Relaxed structures: Pca21 ZrO2(100) on F-43m BeS(110)

2 cells of ZrO2(100) on 3 of BeS(110), with [010] along [001]; the film is strained by +1.5% and −3.9% in the plane and +1.5% along its normal. The learned potential PET-MAD placed the film on the substrate, for up to three pairs of terminations. DFT then relaxed up to 6 Å on each side of the interface, with the rest of the substrate held and the rest of the film rigid, and the same atoms of each slab alone.

The interface (33 Be, 56 O, 33 S and 28 Zr atoms), relaxed in r2SCAN+rVV10:
150
Lattice="0 4.8647 0 -10.3196 0 0 0 0 50.4" pbc="T T F"
S -8.602 3.59 6.587
S -5.162 3.59 6.587
S -1.722 3.59 6.587
Be -6.882 4.526 7.078
Be -3.442 4.526 7.078
Be -0.002 4.526 7.078
Be -8.598 2.434 8.337
Be -5.158 2.434 8.337
Be -1.718 2.434 8.337
S -10.318 1.22 8.395
S -6.878 1.22 8.395
S -3.438 1.22 8.395
S -8.599 3.641 10.093
S -5.159 3.641 10.093
S -1.72 3.641 10.093
Be -6.879 4.861 10.123
Be -3.439 4.861 10.123
Be 0.001 4.861 10.123
S -6.88 1.216 11.816
S -3.44 1.216 11.816
S 0 1.216 11.816
Be -8.6 2.432 11.816
Be -5.16 2.432 11.816
Be -1.72 2.432 11.816
Be -6.88 0 13.536
Be -3.44 0 13.536
Be 0 0 13.536
S -8.6 3.648 13.536
S -5.16 3.648 13.536
S -1.72 3.648 13.536
S -6.88 1.216 15.256
S -3.44 1.216 15.256
S 0 1.216 15.256
Be -8.6 2.432 15.256
Be -5.16 2.432 15.256
Be -1.72 2.432 15.256
Be -6.88 0 16.976
Be -3.44 0 16.976
Be 0 0 16.976
S -8.6 3.648 16.976
S -5.16 3.648 16.976
S -1.72 3.648 16.976
S -6.88 1.216 18.696
S -3.44 1.216 18.696
S 0 1.216 18.696
Be -8.6 2.432 18.696
Be -5.16 2.432 18.696
Be -1.72 2.432 18.696
Be 0.001 4.82 20.336
Be -3.461 0.021 20.443
S -8.582 3.636 20.403
S -1.732 3.659 20.369
Be -6.854 0.018 20.468
S -5.161 3.645 20.452
S -0.023 1.178 22.031
Be -8.593 2.311 22.043
Be -1.739 2.427 22.048
S -3.424 1.271 22.166
S -6.866 1.213 22.255
Be -5.139 2.493 22.253
Be -0.063 4.475 23.278
S -8.684 3.502 23.733
S -1.72 3.527 23.777
Be -3.23 0.089 23.916
S -5.069 3.893 23.877
Be -7.021 4.745 24.025
O -7.492 0.11 25.543
O -2.942 0.412 25.486
O -0.077 2.269 25.925
O -5.267 2.183 26.038
Zr -9.084 3.707 26.388
Zr -4.074 3.741 26.407
Zr -1.505 1.251 26.772
Zr -6.595 1.198 26.978
O -8.213 2.322 27.466
O -2.992 2.45 27.463
O -0.11 4.71 27.559
O -5.263 4.625 27.809
O -2.657 0.019 28.188
O -7.887 4.769 28.221
O -0.624 2.147 28.631
O -5.785 2.117 28.753
Zr -9.204 1.164 29.165
Zr -3.997 1.159 29.212
Zr -6.632 3.747 29.547
Zr -1.491 3.732 29.469
O -8.446 2.758 30.099
O -3.279 2.798 30.089
O -0.144 0.173 30.493
O -5.288 0.199 30.565
O -7.886 0.203 30.839
O -2.728 0.222 30.826
O -5.918 2.794 31.334
O -0.758 2.794 31.334
Zr -9.189 3.756 31.856
Zr -4.029 3.756 31.856
Zr -6.611 1.129 32.22
Zr -1.451 1.129 32.22
O -8.501 2.085 32.74
O -3.341 2.085 32.74
O -5.317 4.663 33.28
O -0.157 4.663 33.28
O -7.898 4.662 33.474
O -2.738 4.662 33.474
O -5.923 2.083 34.014
O -0.763 2.083 34.014
Zr -9.191 1.128 34.533
Zr -4.032 1.128 34.533
Zr -6.609 3.757 34.894
Zr -1.449 3.757 34.894
O -8.497 2.795 35.416
O -3.337 2.795 35.416
O -5.305 0.217 35.958
O -0.145 0.217 35.958
O -7.883 0.216 36.146
O -2.724 0.216 36.146
O -5.918 2.794 36.685
O -0.758 2.794 36.685
Zr -9.189 3.756 37.208
Zr -4.029 3.756 37.208
Zr -6.611 1.129 37.571
Zr -1.451 1.129 37.571
O -8.501 2.085 38.092
O -3.341 2.085 38.092
O -5.319 4.67 38.582
O -0.16 4.67 38.582
O -7.895 4.677 38.893
O -2.735 4.677 38.893
O -5.866 2.107 39.34
O -0.706 2.107 39.34
Zr -9.217 1.137 39.904
Zr -4.057 1.137 39.904
Zr -6.618 3.723 40.242
Zr -1.458 3.723 40.242
O -8.354 2.687 40.833
O -3.194 2.687 40.833
O -5.307 0.126 41.194
O -0.147 0.126 41.194
O -7.881 0.122 41.714
O -2.721 0.122 41.714
O -5.685 2.654 41.994
O -0.526 2.654 41.994
Zr -9.241 3.698 42.667
Zr -4.081 3.698 42.667
Zr -6.597 1.169 42.883
Zr -1.437 1.169 42.883
O -8.016 2.44 43.63
O -2.856 2.44 43.63
O -5.258 0.043 43.822
O -0.099 0.043 43.822

The strained slab of Pca21 ZrO2(100) alone (56 O and 28 Zr atoms), relaxed in r2SCAN+rVV10:
84
Lattice="0 4.8647 0 -10.3196 0 0 0 0 32" pbc="T T F"
O -7.837 4.824 6.895
O -2.677 4.825 6.895
O -5.444 2.43 7.094
O -0.284 2.431 7.093
Zr -9.172 3.692 7.826
Zr -4.013 3.692 7.826
Zr -6.661 1.163 8.043
Zr -1.502 1.164 8.043
O -8.26 2.215 8.723
O -3.1 2.215 8.723
O -5.294 4.748 8.991
O -0.134 4.748 8.991
O -7.886 4.739 9.522
O -2.726 4.739 9.522
O -5.775 2.179 9.886
O -0.615 2.18 9.885
Zr -9.198 1.141 10.47
Zr -4.038 1.141 10.47
Zr -6.639 3.725 10.811
Zr -1.479 3.725 10.811
O -8.449 2.756 11.375
O -3.289 2.756 11.375
O -5.314 0.183 11.819
O -0.155 0.183 11.819
O -7.901 0.197 12.132
O -2.741 0.197 12.131
O -5.922 2.775 12.622
O -0.762 2.775 12.622
Zr -9.194 3.737 13.144
Zr -4.034 3.737 13.144
Zr -6.616 1.109 13.508
Zr -1.456 1.109 13.508
O -8.505 2.066 14.028
O -3.346 2.066 14.028
O -5.321 4.644 14.568
O -0.162 4.644 14.568
O -7.902 4.643 14.761
O -2.743 4.643 14.761
O -5.927 2.064 15.302
O -0.767 2.064 15.302
Zr -9.196 1.108 15.821
Zr -4.036 1.108 15.821
Zr -6.614 3.738 16.182
Zr -1.454 3.738 16.182
O -8.502 2.775 16.704
O -3.342 2.775 16.704
O -5.309 0.198 17.245
O -0.149 0.198 17.245
O -7.888 0.197 17.434
O -2.728 0.197 17.434
O -5.922 2.775 17.973
O -0.762 2.775 17.973
Zr -9.194 3.737 18.496
Zr -4.034 3.737 18.496
Zr -6.616 1.109 18.859
Zr -1.456 1.109 18.859
O -8.505 2.066 19.379
O -3.346 2.066 19.379
O -5.324 4.651 19.87
O -0.164 4.651 19.87
O -7.899 4.658 20.181
O -2.74 4.658 20.181
O -5.87 2.088 20.628
O -0.71 2.088 20.628
Zr -9.222 1.117 21.192
Zr -4.062 1.117 21.192
Zr -6.622 3.704 21.53
Zr -1.463 3.704 21.53
O -8.359 2.668 22.121
O -3.199 2.668 22.121
O -5.311 0.106 22.481
O -0.151 0.106 22.481
O -7.885 0.103 23.002
O -2.726 0.103 23.002
O -5.69 2.635 23.282
O -0.53 2.635 23.282
Zr -9.245 3.679 23.955
Zr -4.086 3.679 23.955
Zr -6.602 1.15 24.171
Zr -1.442 1.15 24.171
O -8.021 2.421 24.918
O -2.861 2.421 24.918
O -5.263 0.024 25.11
O -0.103 0.024 25.11
